Relaxed structures from a DFT study of these cases:
- MoCl5 adsorbed on a full inhibitor layer of hexanethiol (bound by HexSH → C6H13S* + ½ H2; 6.1 per nm²) on bare W(110)
- the reaction MoCl5 → MoCl4* + Cl* at a full inhibitor layer of hexanethiol (bound by HexSH → C6H13S* + ½ H2; 6.1 per nm²) on bare W(110)
- the reaction [C6H13S]* + MoCl5 → Cl* + [C6H13S]MoCl4 at a full inhibitor layer of hexanethiol (bound by HexSH → C6H13S* + ½ H2; 6.1 per nm²) on bare W(110)
- MoCl5 adsorbed on a full inhibitor layer of hexanethiol (bound by HexSH → C6H13S* + ½ H2; 6.1 per nm²), less one molecule per cell, on bare W(110)
- the reaction [C6H13S]* + MoCl5 → Cl* + [C6H13S]MoCl4 at a full inhibitor layer of hexanethiol (bound by HexSH → C6H13S* + ½ H2; 6.1 per nm²), less one molecule per cell, on bare W(110)
- the reaction MoCl5 → MoCl5* (between the inhibitors) at a full inhibitor layer of hexanethiol (bound by HexSH → C6H13S* + ½ H2; 6.1 per nm²), less one molecule per cell, on bare W(110)

They can include metastable forms and reference structures, such as a clean host or a free molecule. Learned potentials proposed many of the starting structures, and made any amorphous part.

A molecule (C6Cl4H13MoS, net moment 1 μB), relaxed in r2SCAN+rVV10:
25
C6Cl4H13MoS
C -0.905 0.077 4.199
C -1.161 -0.578 2.849
C -0.16 -0.143 1.786
C -0.41 -0.789 0.429
C 0.595 -0.339 -0.626
C 0.316 -0.997 -1.968
S 1.512 -0.501 -3.254
H -0.967 1.165 4.124
H 0.091 -0.171 4.572
H -1.631 -0.246 4.946
H -2.174 -0.337 2.507
H -1.125 -1.667 2.953
H -0.193 0.947 1.679
H 0.855 -0.385 2.123
H -1.422 -0.543 0.089
H -0.374 -1.88 0.532
H 1.612 -0.58 -0.303
H 0.545 0.747 -0.742
H 0.444 -2.081 -1.908
H -0.69 -0.781 -2.324
Mo 1.104 1.496 -4.176
Cl -0.891 1.776 -3.015
Cl 3.085 1.194 -5.333
Cl -0.058 1.398 -6.105
Cl 2.001 3.22 -3.034
